Relaxed structures from a DFT study of these cases:
- a 2-atom Ag cluster on Ag(111)
- a single Ag adatom on Ag(111)
- a 3-atom Ag cluster on Ag(111)
- a 4-atom Ag cluster on Ag(111)
- a 5-atom Ag cluster on Ag(111)
- a 6-atom Ag cluster on Ag(111)

They can include metastable forms and reference structures, such as a clean host or a free molecule. Learned potentials proposed many of the starting structures, and made any amorphous part.

A slab (Ag67), relaxed in PBEsol with the first 32 atoms held:
67
Lattice="11.467 0 0 5.7335 9.9307 0 0 0 25.4569" pbc="T T F"
Ag 1.433 0.827 1.989
Ag 4.3 0.827 1.989
Ag 7.167 0.827 1.989
Ag 10.034 0.827 1.989
Ag 2.867 3.31 1.989
Ag 5.734 3.31 1.989
Ag 8.601 3.31 1.989
Ag 11.467 3.31 1.989
Ag 4.3 5.793 1.989
Ag 7.167 5.793 1.989
Ag 10.034 5.793 1.989
Ag 12.901 5.793 1.989
Ag 5.734 8.275 1.989
Ag 8.601 8.275 1.989
Ag 11.467 8.275 1.989
Ag 14.333 8.275 1.989
Ag 2.867 1.655 4.33
Ag 5.734 1.655 4.33
Ag 8.601 1.655 4.33
Ag 11.467 1.655 4.33
Ag 4.3 4.138 4.33
Ag 7.167 4.138 4.33
Ag 10.034 4.138 4.33
Ag 12.901 4.138 4.33
Ag 5.734 6.621 4.33
Ag 8.601 6.621 4.33
Ag 11.467 6.621 4.33
Ag 14.333 6.621 4.33
Ag 7.167 9.103 4.33
Ag 10.034 9.103 4.33
Ag 12.9 9.103 4.33
Ag 15.767 9.103 4.33
Ag 5.733 0.001 6.628
Ag 8.596 0.001 6.628
Ag 4.296 2.48 6.637
Ag 7.165 2.477 6.626
Ag 10.033 2.48 6.638
Ag 12.898 2.486 6.643
Ag 2.867 4.964 6.628
Ag 5.728 4.965 6.626
Ag 8.601 4.966 6.626
Ag 11.461 4.964 6.628
Ag 4.3 7.444 6.628
Ag 7.165 7.448 6.638
Ag 10.03 7.444 6.628
Ag 12.898 7.446 6.629
Ag 8.602 9.926 6.643
Ag 17.194 9.927 6.643
Ag 1.43 0.825 8.946
Ag 5.734 3.31 8.94
Ag 8.593 3.31 8.94
Ag 12.897 5.727 8.913
Ag 7.163 5.786 8.94
Ag 11.408 8.305 8.913
Ag 14.386 8.306 8.913
Ag 4.295 0.836 8.965
Ag 10.031 0.837 8.965
Ag 7.163 0.866 8.959
Ag 2.872 3.301 8.965
Ag 11.455 3.302 8.965
Ag 4.332 5.77 8.959
Ag 9.995 5.771 8.959
Ag 5.74 8.269 8.965
Ag 8.587 8.269 8.965
Ag 11.499 6.638 11.094
Ag 14.294 6.64 11.094
Ag 12.897 9.059 11.094

A slab (Ag67), relaxed in RPBE with the first 32 atoms held:
67
Lattice="11.9102 0 0 5.9551 10.3145 0 0 0 26.4407" pbc="T T F"
Ag 1.488 0.859 2.066
Ag 4.466 0.859 2.066
Ag 7.444 0.859 2.066
Ag 10.421 0.859 2.066
Ag 2.978 3.438 2.066
Ag 5.955 3.438 2.066
Ag 8.933 3.438 2.066
Ag 11.911 3.438 2.066
Ag 4.466 6.017 2.066
Ag 7.444 6.017 2.066
Ag 10.421 6.017 2.066
Ag 13.399 6.017 2.066
Ag 5.955 8.595 2.066
Ag 8.933 8.595 2.066
Ag 11.911 8.595 2.066
Ag 14.887 8.595 2.066
Ag 2.978 1.719 4.497
Ag 5.955 1.719 4.497
Ag 8.933 1.719 4.497
Ag 11.911 1.719 4.497
Ag 4.466 4.298 4.497
Ag 7.444 4.298 4.497
Ag 10.421 4.298 4.497
Ag 13.399 4.298 4.497
Ag 5.955 6.877 4.497
Ag 8.933 6.877 4.497
Ag 11.911 6.877 4.497
Ag 14.887 6.877 4.497
Ag 7.444 9.455 4.497
Ag 10.421 9.455 4.497
Ag 13.399 9.455 4.497
Ag 16.377 9.455 4.497
Ag 1.488 2.58 6.884
Ag 4.464 2.581 6.896
Ag 7.44 2.579 6.884
Ag 10.419 2.58 6.876
Ag 5.958 5.156 6.875
Ag 8.927 5.159 6.886
Ag 11.912 5.159 6.885
Ag 14.881 5.156 6.875
Ag 7.446 7.732 6.881
Ag 10.42 7.736 6.903
Ag 13.394 7.733 6.881
Ag 16.375 7.739 6.876
Ag 5.955 10.31 6.888
Ag 8.93 10.309 6.891
Ag 11.909 10.308 6.891
Ag 14.884 10.31 6.888
Ag 4.464 5.979 9.242
Ag 1.492 0.868 9.298
Ag 4.464 0.857 9.301
Ag 7.436 0.868 9.298
Ag 10.419 0.869 9.289
Ag 2.965 3.437 9.311
Ag 5.962 3.438 9.311
Ag 8.935 3.433 9.296
Ag 11.903 3.433 9.296
Ag 7.469 6.009 9.315
Ag 10.419 6.011 9.298
Ag 13.368 6.009 9.315
Ag 5.968 8.621 9.296
Ag 8.926 8.592 9.323
Ag 11.912 8.592 9.323
Ag 14.87 8.621 9.296
Ag 5.912 6.85 11.554
Ag 14.924 6.85 11.554
Ag 4.463 7.243 13.857

A slab (Ag67), relaxed in PBEsol with the first 32 atoms held:
67
Lattice="11.467 0 0 5.7335 9.9307 0 0 0 25.4569" pbc="T T F"
Ag 1.433 0.827 1.989
Ag 4.3 0.827 1.989
Ag 7.167 0.827 1.989
Ag 10.034 0.827 1.989
Ag 2.867 3.31 1.989
Ag 5.734 3.31 1.989
Ag 8.601 3.31 1.989
Ag 11.467 3.31 1.989
Ag 4.3 5.793 1.989
Ag 7.167 5.793 1.989
Ag 10.034 5.793 1.989
Ag 12.901 5.793 1.989
Ag 5.734 8.275 1.989
Ag 8.601 8.275 1.989
Ag 11.467 8.275 1.989
Ag 14.333 8.275 1.989
Ag 2.867 1.655 4.33
Ag 5.734 1.655 4.33
Ag 8.601 1.655 4.33
Ag 11.467 1.655 4.33
Ag 4.3 4.138 4.33
Ag 7.167 4.138 4.33
Ag 10.034 4.138 4.33
Ag 12.901 4.138 4.33
Ag 5.734 6.621 4.33
Ag 8.601 6.621 4.33
Ag 11.467 6.621 4.33
Ag 14.333 6.621 4.33
Ag 7.167 9.103 4.33
Ag 10.034 9.103 4.33
Ag 12.9 9.103 4.33
Ag 15.767 9.103 4.33
Ag 1.433 2.483 6.635
Ag 4.299 2.485 6.646
Ag 7.164 2.483 6.635
Ag 10.032 2.484 6.627
Ag 5.738 4.963 6.624
Ag 8.597 4.966 6.634
Ag 11.467 4.966 6.634
Ag 14.327 4.963 6.624
Ag 7.168 7.445 6.632
Ag 12.896 7.445 6.632
Ag 15.766 7.452 6.625
Ag 5.734 9.927 6.637
Ag 8.599 9.925 6.642
Ag 11.466 9.925 6.642
Ag 14.331 9.927 6.637
Ag 10.032 7.448 6.652
Ag 10.032 0.837 8.944
Ag 8.603 3.305 8.95
Ag 11.46 3.305 8.95
Ag 4.298 5.754 8.894
Ag 5.744 8.302 8.95
Ag 14.319 8.302 8.95
Ag 1.437 0.836 8.953
Ag 4.298 0.825 8.955
Ag 7.16 0.836 8.953
Ag 2.856 3.309 8.965
Ag 5.741 3.309 8.964
Ag 7.194 5.784 8.964
Ag 10.032 5.787 8.953
Ag 12.869 5.784 8.964
Ag 8.594 8.271 8.977
Ag 11.47 8.271 8.977
Ag 5.691 6.595 11.111
Ag 14.372 6.595 11.111
Ag 4.298 6.955 13.332

A slab (Ag68), relaxed in r2SCAN+rVV10 with the first 32 atoms held:
68
Lattice="11.5315 0 0 5.7657 9.9866 0 0 0 25.6" pbc="T T F"
Ag 1.441 0.832 2
Ag 4.324 0.832 2
Ag 7.207 0.832 2
Ag 10.09 0.832 2
Ag 2.883 3.329 2
Ag 5.766 3.329 2
Ag 8.649 3.329 2
Ag 11.532 3.329 2
Ag 4.324 5.826 2
Ag 7.207 5.826 2
Ag 10.09 5.826 2
Ag 12.973 5.826 2
Ag 5.766 8.322 2
Ag 8.649 8.322 2
Ag 11.532 8.322 2
Ag 14.414 8.322 2
Ag 2.883 1.664 4.354
Ag 5.766 1.664 4.354
Ag 8.649 1.664 4.354
Ag 11.532 1.664 4.354
Ag 4.324 4.161 4.354
Ag 7.207 4.161 4.354
Ag 10.09 4.161 4.354
Ag 12.973 4.161 4.354
Ag 5.766 6.658 4.354
Ag 8.649 6.658 4.354
Ag 11.532 6.658 4.354
Ag 14.414 6.658 4.354
Ag 7.207 9.154 4.354
Ag 10.09 9.154 4.354
Ag 12.973 9.154 4.354
Ag 15.856 9.154 4.354
Ag 2.885 0.004 6.684
Ag 4.327 2.494 6.684
Ag 7.206 2.503 6.669
Ag 10.086 2.498 6.678
Ag 12.969 2.495 6.696
Ag 5.762 4.987 6.684
Ag 8.645 4.99 6.674
Ag 11.531 4.992 6.683
Ag 14.412 4.995 6.696
Ag 4.325 7.489 6.67
Ag 7.199 7.493 6.669
Ag 10.09 7.493 6.674
Ag 12.969 7.49 6.678
Ag 5.765 9.984 6.67
Ag 11.524 9.983 6.669
Ag 14.417 9.983 6.674
Ag 7.191 0.839 8.937
Ag 1.44 0.826 9.033
Ag 4.285 0.82 9.038
Ag 10.146 0.866 8.991
Ag 2.886 3.325 9.037
Ag 11.531 3.34 9.037
Ag 5.755 3.365 9.039
Ag 8.649 3.372 9.035
Ag 4.328 5.826 9.034
Ag 7.209 5.834 9.008
Ag 10.084 5.827 9.008
Ag 12.962 5.817 9.037
Ag 5.789 8.306 9.029
Ag 8.64 8.314 9.007
Ag 11.493 8.297 9.034
Ag 14.412 8.253 8.991
Ag 5.83 1.624 11.2
Ag 8.635 1.63 11.211
Ag 12.994 9.179 11.21
Ag 15.803 9.183 11.189

A slab (Ag68), relaxed in r2SCAN+rVV10 with the first 32 atoms held:
68
Lattice="11.5315 0 0 5.7657 9.9866 0 0 0 25.6" pbc="T T F"
Ag 1.441 0.832 2
Ag 4.324 0.832 2
Ag 7.207 0.832 2
Ag 10.09 0.832 2
Ag 2.883 3.329 2
Ag 5.766 3.329 2
Ag 8.649 3.329 2
Ag 11.532 3.329 2
Ag 4.324 5.826 2
Ag 7.207 5.826 2
Ag 10.09 5.826 2
Ag 12.973 5.826 2
Ag 5.766 8.322 2
Ag 8.649 8.322 2
Ag 11.532 8.322 2
Ag 14.414 8.322 2
Ag 2.883 1.664 4.354
Ag 5.766 1.664 4.354
Ag 8.649 1.664 4.354
Ag 11.532 1.664 4.354
Ag 4.324 4.161 4.354
Ag 7.207 4.161 4.354
Ag 10.09 4.161 4.354
Ag 12.973 4.161 4.354
Ag 5.766 6.658 4.354
Ag 8.649 6.658 4.354
Ag 11.532 6.658 4.354
Ag 14.414 6.658 4.354
Ag 7.207 9.154 4.354
Ag 10.09 9.154 4.354
Ag 12.973 9.154 4.354
Ag 15.856 9.154 4.354
Ag 5.767 0.004 6.679
Ag 8.643 0.004 6.679
Ag 1.44 2.492 6.685
Ag 4.317 2.491 6.667
Ag 7.205 2.499 6.676
Ag 10.094 2.491 6.667
Ag 2.886 4.991 6.674
Ag 5.762 4.987 6.675
Ag 8.649 4.987 6.675
Ag 11.525 4.991 6.674
Ag 4.328 7.485 6.681
Ag 7.206 7.497 6.659
Ag 10.083 7.485 6.681
Ag 12.971 7.486 6.676
Ag 5.764 9.979 6.68
Ag 8.648 9.979 6.681
Ag 7.204 5.839 8.937
Ag 1.439 0.825 9.031
Ag 4.322 0.824 9.025
Ag 7.204 0.801 9.034
Ag 10.087 0.824 9.026
Ag 2.868 3.328 9.028
Ag 5.704 3.293 8.991
Ag 8.704 3.292 8.992
Ag 11.54 3.327 9.028
Ag 4.284 5.837 9.037
Ag 10.124 5.837 9.038
Ag 12.97 5.825 9.004
Ag 5.739 8.344 9.036
Ag 8.669 8.344 9.036
Ag 11.535 8.319 9.004
Ag 14.404 8.32 9.005
Ag 7.203 2.554 11.195
Ag 5.797 4.982 11.218
Ag 8.61 4.981 11.218
Ag 7.204 7.407 11.204

A slab (Ag68), relaxed in r2SCAN+rVV10 with the first 32 atoms held:
68
Lattice="11.5315 0 0 5.7657 9.9866 0 0 0 25.6" pbc="T T F"
Ag 1.441 0.832 2
Ag 4.324 0.832 2
Ag 7.207 0.832 2
Ag 10.09 0.832 2
Ag 2.883 3.329 2
Ag 5.766 3.329 2
Ag 8.649 3.329 2
Ag 11.532 3.329 2
Ag 4.324 5.826 2
Ag 7.207 5.826 2
Ag 10.09 5.826 2
Ag 12.973 5.826 2
Ag 5.766 8.322 2
Ag 8.649 8.322 2
Ag 11.532 8.322 2
Ag 14.414 8.322 2
Ag 2.883 1.664 4.354
Ag 5.766 1.664 4.354
Ag 8.649 1.664 4.354
Ag 11.532 1.664 4.354
Ag 4.324 4.161 4.354
Ag 7.207 4.161 4.354
Ag 10.09 4.161 4.354
Ag 12.973 4.161 4.354
Ag 5.766 6.658 4.354
Ag 8.649 6.658 4.354
Ag 11.532 6.658 4.354
Ag 14.414 6.658 4.354
Ag 7.207 9.154 4.354
Ag 10.09 9.154 4.354
Ag 12.973 9.154 4.354
Ag 15.856 9.154 4.354
Ag 5.768 0.001 6.676
Ag 11.522 0.001 6.676
Ag 4.327 2.498 6.676
Ag 7.198 2.491 6.663
Ag 10.094 2.491 6.663
Ag 12.965 2.498 6.676
Ag 5.76 4.992 6.676
Ag 8.645 4.999 6.663
Ag 11.53 4.993 6.676
Ag 14.411 4.993 6.696
Ag 7.203 7.482 6.676
Ag 10.087 7.481 6.676
Ag 12.972 7.487 6.696
Ag 15.85 7.487 6.696
Ag 8.645 9.984 6.665
Ag 14.411 9.982 6.676
Ag 8.645 3.327 8.93
Ag 1.446 0.825 9.006
Ag 4.313 0.825 9.006
Ag 7.179 0.804 9.026
Ag 10.11 0.804 9.027
Ag 2.88 3.323 9.013
Ag 5.729 3.319 9.028
Ag 11.563 3.318 9.026
Ag 4.327 5.819 9.046
Ag 12.963 5.819 9.046
Ag 7.193 5.857 9.026
Ag 10.096 5.856 9.028
Ag 5.765 8.322 9.014
Ag 8.645 8.329 9.006
Ag 11.525 8.321 9.014
Ag 14.41 8.327 9.046
Ag 8.644 1.679 11.197
Ag 10.073 4.148 11.197
Ag 7.221 4.152 11.197
Ag 8.646 3.326 13.359

A slab (Ag68), relaxed in r2SCAN+rVV10 with the first 32 atoms held:
68
Lattice="11.5315 0 0 5.7657 9.9866 0 0 0 25.6" pbc="T T F"
Ag 1.441 0.832 2
Ag 4.324 0.832 2
Ag 7.207 0.832 2
Ag 10.09 0.832 2
Ag 2.883 3.329 2
Ag 5.766 3.329 2
Ag 8.649 3.329 2
Ag 11.532 3.329 2
Ag 4.324 5.826 2
Ag 7.207 5.826 2
Ag 10.09 5.826 2
Ag 12.973 5.826 2
Ag 5.766 8.322 2
Ag 8.649 8.322 2
Ag 11.532 8.322 2
Ag 14.414 8.322 2
Ag 2.883 1.664 4.354
Ag 5.766 1.664 4.354
Ag 8.649 1.664 4.354
Ag 11.532 1.664 4.354
Ag 4.324 4.161 4.354
Ag 7.207 4.161 4.354
Ag 10.09 4.161 4.354
Ag 12.973 4.161 4.354
Ag 5.766 6.658 4.354
Ag 8.649 6.658 4.354
Ag 11.532 6.658 4.354
Ag 14.414 6.658 4.354
Ag 7.207 9.154 4.354
Ag 10.09 9.154 4.354
Ag 12.973 9.154 4.354
Ag 15.856 9.154 4.354
Ag 2.88 -0.001 6.682
Ag 4.328 2.491 6.684
Ag 7.205 2.5 6.663
Ag 10.087 2.501 6.663
Ag 12.964 2.491 6.685
Ag 5.762 4.991 6.682
Ag 8.646 4.986 6.672
Ag 11.53 4.992 6.682
Ag 14.412 4.999 6.685
Ag 4.327 7.486 6.663
Ag 7.2 7.491 6.672
Ag 10.093 7.492 6.672
Ag 12.966 7.486 6.663
Ag 5.768 9.982 6.663
Ag 11.525 9.982 6.663
Ag 14.412 9.985 6.665
Ag 1.443 0.824 9.031
Ag 4.316 0.824 9.031
Ag 7.155 0.858 8.968
Ag 10.136 0.859 8.968
Ag 2.88 3.327 9.009
Ag 5.766 3.334 9.031
Ag 11.526 3.335 9.031
Ag 8.645 3.358 9.028
Ag 4.33 5.822 9.031
Ag 7.207 5.825 9.006
Ag 10.084 5.825 9.006
Ag 12.962 5.823 9.031
Ag 5.789 8.305 9.028
Ag 8.646 8.316 9.006
Ag 11.502 8.305 9.028
Ag 14.412 8.264 8.968
Ag 8.644 1.648 11.187
Ag 12.983 9.158 11.187
Ag 15.841 9.161 11.187
Ag 14.411 9.984 13.343

A slab (Ag68), relaxed in RPBE with the first 32 atoms held:
68
Lattice="11.9102 0 0 5.9551 10.3145 0 0 0 26.4407" pbc="T T F"
Ag 1.488 0.859 2.066
Ag 4.466 0.859 2.066
Ag 7.444 0.859 2.066
Ag 10.421 0.859 2.066
Ag 2.978 3.438 2.066
Ag 5.955 3.438 2.066
Ag 8.933 3.438 2.066
Ag 11.911 3.438 2.066
Ag 4.466 6.017 2.066
Ag 7.444 6.017 2.066
Ag 10.421 6.017 2.066
Ag 13.399 6.017 2.066
Ag 5.955 8.595 2.066
Ag 8.933 8.595 2.066
Ag 11.911 8.595 2.066
Ag 14.887 8.595 2.066
Ag 2.978 1.719 4.497
Ag 5.955 1.719 4.497
Ag 8.933 1.719 4.497
Ag 11.911 1.719 4.497
Ag 4.466 4.298 4.497
Ag 7.444 4.298 4.497
Ag 10.421 4.298 4.497
Ag 13.399 4.298 4.497
Ag 5.955 6.877 4.497
Ag 8.933 6.877 4.497
Ag 11.911 6.877 4.497
Ag 14.887 6.877 4.497
Ag 7.444 9.455 4.497
Ag 10.421 9.455 4.497
Ag 13.399 9.455 4.497
Ag 16.377 9.455 4.497
Ag 2.98 0.004 6.895
Ag 4.469 2.576 6.896
Ag 7.442 2.585 6.88
Ag 10.418 2.58 6.889
Ag 13.395 2.577 6.908
Ag 5.952 5.15 6.896
Ag 8.928 5.154 6.885
Ag 11.91 5.156 6.895
Ag 14.885 5.159 6.908
Ag 4.467 7.736 6.881
Ag 7.435 7.739 6.88
Ag 10.421 7.739 6.885
Ag 13.395 7.736 6.889
Ag 5.954 10.312 6.881
Ag 11.902 10.311 6.88
Ag 14.89 10.311 6.885
Ag 7.428 0.867 9.221
Ag 4.426 0.847 9.326
Ag 1.488 0.853 9.321
Ag 10.479 0.894 9.277
Ag 2.981 3.434 9.325
Ag 11.91 3.45 9.325
Ag 5.944 3.475 9.327
Ag 8.933 3.483 9.322
Ag 4.47 6.017 9.321
Ag 7.445 6.026 9.294
Ag 10.415 6.019 9.294
Ag 13.387 6.008 9.325
Ag 14.885 8.524 9.277
Ag 5.98 8.579 9.316
Ag 8.924 8.587 9.294
Ag 11.87 8.569 9.322
Ag 16.322 9.485 11.547
Ag 6.021 1.677 11.559
Ag 8.918 1.684 11.57
Ag 13.421 9.481 11.569

A slab (Ag68), relaxed in PBEsol with the first 32 atoms held:
68
Lattice="11.467 0 0 5.7335 9.9307 0 0 0 25.4569" pbc="T T F"
Ag 1.433 0.827 1.989
Ag 4.3 0.827 1.989
Ag 7.167 0.827 1.989
Ag 10.034 0.827 1.989
Ag 2.867 3.31 1.989
Ag 5.734 3.31 1.989
Ag 8.601 3.31 1.989
Ag 11.467 3.31 1.989
Ag 4.3 5.793 1.989
Ag 7.167 5.793 1.989
Ag 10.034 5.793 1.989
Ag 12.901 5.793 1.989
Ag 5.734 8.275 1.989
Ag 8.601 8.275 1.989
Ag 11.467 8.275 1.989
Ag 14.333 8.275 1.989
Ag 2.867 1.655 4.33
Ag 5.734 1.655 4.33
Ag 8.601 1.655 4.33
Ag 11.467 1.655 4.33
Ag 4.3 4.138 4.33
Ag 7.167 4.138 4.33
Ag 10.034 4.138 4.33
Ag 12.901 4.138 4.33
Ag 5.734 6.621 4.33
Ag 8.601 6.621 4.33
Ag 11.467 6.621 4.33
Ag 14.333 6.621 4.33
Ag 7.167 9.103 4.33
Ag 10.034 9.103 4.33
Ag 12.9 9.103 4.33
Ag 15.767 9.103 4.33
Ag 2.871 0.005 6.643
Ag 4.305 2.48 6.644
Ag 7.167 2.488 6.63
Ag 10.03 2.483 6.639
Ag 5.731 4.958 6.643
Ag 8.597 4.962 6.633
Ag 11.467 4.965 6.641
Ag 4.301 7.449 6.63
Ag 7.158 7.453 6.629
Ag 10.034 7.452 6.633
Ag 12.898 7.451 6.639
Ag 5.733 9.929 6.63
Ag 11.462 9.928 6.63
Ag 14.336 9.929 6.635
Ag 12.897 2.482 6.653
Ag 14.332 4.968 6.653
Ag 7.151 0.836 8.886
Ag 10.09 0.861 8.939
Ag 7.168 5.803 8.943
Ag 10.028 5.796 8.945
Ag 14.333 8.209 8.939
Ag 8.592 8.268 8.943
Ag 1.434 0.822 8.967
Ag 4.264 0.817 8.982
Ag 2.871 3.307 8.971
Ag 5.724 3.345 8.982
Ag 11.468 3.323 8.971
Ag 8.602 3.353 8.976
Ag 4.305 5.793 8.967
Ag 12.89 5.785 8.971
Ag 5.755 8.263 8.973
Ag 11.43 8.252 8.977
Ag 5.801 1.615 11.133
Ag 8.584 1.619 11.14
Ag 12.923 9.134 11.14
Ag 15.71 9.136 11.123

A slab (Ag68), relaxed in RPBE with the first 32 atoms held:
68
Lattice="11.9102 0 0 5.9551 10.3145 0 0 0 26.4407" pbc="T T F"
Ag 1.488 0.859 2.066
Ag 4.466 0.859 2.066
Ag 7.444 0.859 2.066
Ag 10.421 0.859 2.066
Ag 2.978 3.438 2.066
Ag 5.955 3.438 2.066
Ag 8.933 3.438 2.066
Ag 11.911 3.438 2.066
Ag 4.466 6.017 2.066
Ag 7.444 6.017 2.066
Ag 10.421 6.017 2.066
Ag 13.399 6.017 2.066
Ag 5.955 8.595 2.066
Ag 8.933 8.595 2.066
Ag 11.911 8.595 2.066
Ag 14.887 8.595 2.066
Ag 2.978 1.719 4.497
Ag 5.955 1.719 4.497
Ag 8.933 1.719 4.497
Ag 11.911 1.719 4.497
Ag 4.466 4.298 4.497
Ag 7.444 4.298 4.497
Ag 10.421 4.298 4.497
Ag 13.399 4.298 4.497
Ag 5.955 6.877 4.497
Ag 8.933 6.877 4.497
Ag 11.911 6.877 4.497
Ag 14.887 6.877 4.497
Ag 7.444 9.455 4.497
Ag 10.421 9.455 4.497
Ag 13.399 9.455 4.497
Ag 16.377 9.455 4.497
Ag 2.978 0 6.87
Ag 5.97 0.011 6.892
Ag 8.933 0 6.888
Ag 11.896 0.011 6.892
Ag 4.483 2.586 6.892
Ag 7.445 2.579 6.886
Ag 10.421 2.579 6.886
Ag 13.383 2.586 6.892
Ag 2.978 5.158 6.901
Ag 5.956 5.157 6.888
Ag 8.933 5.156 6.886
Ag 11.91 5.157 6.888
Ag 4.466 7.735 6.901
Ag 7.446 7.718 6.892
Ag 10.42 7.718 6.892
Ag 13.4 7.736 6.901
Ag 7.436 0.838 9.337
Ag 10.43 0.838 9.338
Ag 1.494 0.857 9.281
Ag 4.462 0.857 9.281
Ag 2.978 3.433 9.285
Ag 5.933 3.442 9.338
Ag 8.933 3.438 9.263
Ag 11.933 3.442 9.337
Ag 4.471 6.015 9.319
Ag 7.429 6.034 9.338
Ag 10.436 6.034 9.338
Ag 13.395 6.015 9.319
Ag 5.959 8.598 9.285
Ag 8.933 8.601 9.281
Ag 11.907 8.598 9.285
Ag 14.888 8.6 9.319
Ag 8.932 1.743 11.61
Ag 7.466 4.285 11.61
Ag 10.401 4.284 11.61
Ag 8.934 3.437 13.864

A slab (Ag68), relaxed in PBEsol with the first 32 atoms held:
68
Lattice="11.467 0 0 5.7335 9.9307 0 0 0 25.4569" pbc="T T F"
Ag 1.433 0.827 1.989
Ag 4.3 0.827 1.989
Ag 7.167 0.827 1.989
Ag 10.034 0.827 1.989
Ag 2.867 3.31 1.989
Ag 5.734 3.31 1.989
Ag 8.601 3.31 1.989
Ag 11.467 3.31 1.989
Ag 4.3 5.793 1.989
Ag 7.167 5.793 1.989
Ag 10.034 5.793 1.989
Ag 12.901 5.793 1.989
Ag 5.734 8.275 1.989
Ag 8.601 8.275 1.989
Ag 11.467 8.275 1.989
Ag 14.333 8.275 1.989
Ag 2.867 1.655 4.33
Ag 5.734 1.655 4.33
Ag 8.601 1.655 4.33
Ag 11.467 1.655 4.33
Ag 4.3 4.138 4.33
Ag 7.167 4.138 4.33
Ag 10.034 4.138 4.33
Ag 12.901 4.138 4.33
Ag 5.734 6.621 4.33
Ag 8.601 6.621 4.33
Ag 11.467 6.621 4.33
Ag 14.333 6.621 4.33
Ag 7.167 9.103 4.33
Ag 10.034 9.103 4.33
Ag 12.9 9.103 4.33
Ag 15.767 9.103 4.33
Ag 2.866 -0.001 6.625
Ag 5.739 0.002 6.636
Ag 11.46 0.002 6.637
Ag 4.306 2.486 6.637
Ag 7.161 2.479 6.625
Ag 10.039 2.479 6.625
Ag 12.894 2.486 6.636
Ag 5.732 4.965 6.638
Ag 8.6 4.971 6.625
Ag 11.467 4.965 6.638
Ag 7.166 7.441 6.637
Ag 10.034 7.441 6.637
Ag 14.333 9.929 6.638
Ag 14.333 4.967 6.654
Ag 12.902 7.447 6.655
Ag 15.765 7.446 6.654
Ag 1.441 0.822 8.944
Ag 4.291 0.822 8.944
Ag 8.6 3.31 8.879
Ag 8.6 8.285 8.944
Ag 7.144 0.803 8.973
Ag 10.055 0.803 8.973
Ag 2.866 3.306 8.952
Ag 5.701 3.303 8.973
Ag 11.499 3.302 8.973
Ag 4.305 5.789 8.982
Ag 7.156 5.824 8.973
Ag 10.043 5.823 8.973
Ag 12.894 5.789 8.982
Ag 5.736 8.277 8.953
Ag 11.463 8.277 8.953
Ag 14.333 8.282 8.982
Ag 8.599 1.682 11.134
Ag 7.191 4.124 11.134
Ag 10.01 4.122 11.134
Ag 8.6 3.309 13.296

A slab (Ag69), relaxed in r2SCAN+rVV10 with the first 32 atoms held:
69
Lattice="11.5315 0 0 5.7657 9.9866 0 0 0 25.6" pbc="T T F"
Ag 1.441 0.832 2
Ag 4.324 0.832 2
Ag 7.207 0.832 2
Ag 10.09 0.832 2
Ag 2.883 3.329 2
Ag 5.766 3.329 2
Ag 8.649 3.329 2
Ag 11.532 3.329 2
Ag 4.324 5.826 2
Ag 7.207 5.826 2
Ag 10.09 5.826 2
Ag 12.973 5.826 2
Ag 5.766 8.322 2
Ag 8.649 8.322 2
Ag 11.532 8.322 2
Ag 14.414 8.322 2
Ag 2.883 1.664 4.354
Ag 5.766 1.664 4.354
Ag 8.649 1.664 4.354
Ag 11.532 1.664 4.354
Ag 4.324 4.161 4.354
Ag 7.207 4.161 4.354
Ag 10.09 4.161 4.354
Ag 12.973 4.161 4.354
Ag 5.766 6.658 4.354
Ag 8.649 6.658 4.354
Ag 11.532 6.658 4.354
Ag 14.414 6.658 4.354
Ag 7.207 9.154 4.354
Ag 10.09 9.154 4.354
Ag 12.973 9.154 4.354
Ag 15.856 9.154 4.354
Ag 5.765 0.002 6.679
Ag 8.644 0.002 6.677
Ag 1.443 2.488 6.665
Ag 4.326 2.495 6.679
Ag 7.196 2.49 6.663
Ag 10.094 2.491 6.666
Ag 2.881 4.99 6.683
Ag 5.766 4.988 6.676
Ag 8.646 4.999 6.666
Ag 11.531 4.993 6.666
Ag 4.325 7.49 6.697
Ag 7.206 7.491 6.676
Ag 10.084 7.495 6.665
Ag 12.969 7.49 6.684
Ag 5.766 9.984 6.676
Ag 8.639 9.981 6.675
Ag 8.633 3.32 8.928
Ag 1.461 0.821 9.033
Ag 4.314 0.826 9.006
Ag 7.169 0.81 9.039
Ag 10.085 0.77 8.996
Ag 2.882 3.319 9.025
Ag 5.728 3.307 9.039
Ag 11.583 3.36 8.981
Ag 4.315 5.818 9.031
Ag 12.99 5.835 9.027
Ag 7.15 5.851 8.996
Ag 10.143 5.855 8.981
Ag 8.649 8.344 9.033
Ag 11.523 8.326 9.025
Ag 14.403 8.318 9.031
Ag 5.771 8.325 9.052
Ag 8.662 1.721 11.216
Ag 11.474 1.728 11.187
Ag 7.263 4.143 11.216
Ag 10.083 4.157 11.247
Ag 8.674 6.575 11.187
